Relaxed structures: I-42d CuGaSe2(110) on P-4m2 Ga2AsP(100) [zincblende (110)]

1 cell of CuGaSe2(110) on 2 of Ga2AsP(100), with [1-1-1] along [011]; the film is strained by +0.7% and −1.1% in the plane and +0.1% along its normal. The learned potential PET-MAD placed the film on the substrate, for up to three pairs of terminations. DFT then relaxed up to 6 Å on each side of the interface, with the rest of the substrate held and the rest of the film rigid, and the same atoms of each slab alone.

The strained slab of I-42d CuGaSe2(110) alone (12 Cu, 12 Ga and 24 Se atoms), relaxed in r2SCAN+rVV10:
48
Lattice="3.9122 5.5611 0 -3.9122 5.5611 0 0 0 35.84" pbc="T T F"
Se 0.02 5.727 6.682
Se -0.011 0.22 7.031
Cu 1.865 4.697 7.636
Ga -1.844 4.757 7.613
Cu -0.057 6.774 8.823
Ga -0.056 1.551 9.024
Se 1.994 2.837 9.044
Se 1.828 8.412 9.034
Se -0.003 0.135 11.016
Cu -1.985 4.271 10.973
Ga 1.967 4.26 10.996
Se -0.019 5.654 10.97
Cu -0.017 1.491 12.976
Se -1.957 2.893 12.952
Se 1.925 2.89 12.988
Ga -0.016 7.049 12.972
Se -0.031 0.109 14.935
Cu 1.938 4.274 14.949
Ga -1.97 4.268 14.951
Se -0.001 5.674 14.971
Ga -0.016 1.488 16.93
Se -1.987 2.89 16.946
Se 1.956 2.893 16.91
Cu -0.017 7.052 16.934
Se -0.001 0.113 18.928
Cu -1.974 4.274 18.906
Ga 1.942 4.268 18.909
Se -0.031 5.67 18.893
Cu -0.017 1.491 20.892
Se -1.957 2.893 20.868
Se 1.925 2.89 20.904
Ga -0.016 7.049 20.888
Se -0.031 0.109 22.851
Ga -1.97 4.268 22.867
Cu 1.938 4.274 22.864
Se -0.001 5.674 22.886
Ga 0.009 1.477 24.843
Se 1.952 2.914 24.822
Se -1.973 2.874 24.87
Cu -0.028 7.052 24.865
Se 0.037 0.057 26.797
Ga 1.902 4.331 26.816
Se -0.125 5.631 26.805
Cu -2.012 3.997 27.017
Cu -0.092 1.917 28.205
Ga 0.111 7.539 28.227
Se 1.944 3.002 28.812
Se -1.938 2.948 29.158

The interface (12 As, 12 Cu, 36 Ga, 12 P and 24 Se atoms), relaxed in r2SCAN+rVV10:
96
Lattice="3.9122 5.5611 0 -3.9122 5.5611 0 0 0 60.48" pbc="T T F"
P -1.956 2.947 7.348
P 1.956 2.947 7.348
Ga -0.001 1.808 7.889
Ga -0.001 7.369 7.889
Ga -1.951 4.116 9.416
Ga 1.961 4.116 9.416
As 0.005 5.553 9.459
As 0.005 11.114 9.459
Ga 0.002 1.444 11.43
P -1.955 2.796 11.416
P 1.958 2.796 11.416
Ga 0.002 7.005 11.43
As 0 0 13.377
Ga -1.956 4.122 13.377
Ga 1.956 4.122 13.377
As 0 5.561 13.377
Ga 0 1.439 15.333
P -1.956 2.781 15.333
P 1.956 2.781 15.333
Ga 0 7 15.333
As 0 0 17.289
Ga -1.956 4.122 17.289
Ga 1.956 4.122 17.289
As 0 5.561 17.289
Ga 0 1.439 19.245
P -1.956 2.781 19.245
P 1.956 2.781 19.245
Ga 0 7 19.245
As 0 0 21.202
Ga -1.956 4.122 21.202
Ga 1.956 4.122 21.202
As 0 5.561 21.202
Ga 0 1.439 23.158
P -1.956 2.781 23.158
P 1.956 2.781 23.158
Ga 0 7 23.158
Ga -1.954 4.132 25.102
Ga 1.95 4.131 25.101
As 0 5.569 25.117
As 3.909 5.562 25.118
P -1.951 8.333 27.039
P 1.943 8.331 27.049
Ga -0.001 1.454 27.063
Ga -0.008 6.965 27.108
Ga -1.885 4.235 28.889
Ga 1.869 4.179 28.92
As 3.894 5.55 29.015
As 0.009 5.666 29.138
Ga 0.075 1.413 30.961
Se -1.974 2.826 31.017
Se 1.962 2.889 31.021
Cu -0.056 7.004 31.043
Se -0.019 0.112 33.013
Cu 1.973 4.244 32.982
Ga -1.951 4.298 32.991
Se 0.042 5.659 33.013
Cu 0.004 1.485 34.978
Se -1.933 2.89 34.968
Se 1.946 2.881 34.955
Ga 0.005 7.049 34.987
Se 0.021 0.098 36.926
Ga 1.962 4.254 36.946
Cu -1.951 4.257 36.95
Se -0.009 5.657 36.962
Ga 0.008 1.473 38.926
Se -1.965 2.876 38.909
Se 1.977 2.88 38.945
Cu 0.004 7.04 38.923
Se -0.009 0.096 40.92
Ga -1.95 4.254 40.904
Cu 1.961 4.257 40.908
Se 0.021 5.66 40.884
Cu 0.004 1.479 42.881
Se -1.935 2.88 42.903
Se 1.947 2.876 42.867
Ga 0.008 7.034 42.883
Se 0.021 0.098 44.842
Cu -1.951 4.257 44.866
Ga 1.962 4.254 44.862
Se -0.009 5.657 44.878
Ga 0.008 1.473 46.841
Se -1.965 2.876 46.825
Cu 0.004 7.04 46.839
Se 1.977 2.88 46.861
Se 0.005 0.079 48.844
Ga -1.925 4.244 48.817
Cu 1.95 4.257 48.84
Se 0.018 5.681 48.796
Se -1.897 2.823 50.771
Se 1.853 2.836 50.78
Ga -0.032 7.097 50.79
Cu -0.034 1.202 50.991
Cu -2.026 4.684 52.18
Ga 2.089 4.744 52.202
Se 0.01 5.768 52.787
Se 0.041 0.153 53.132
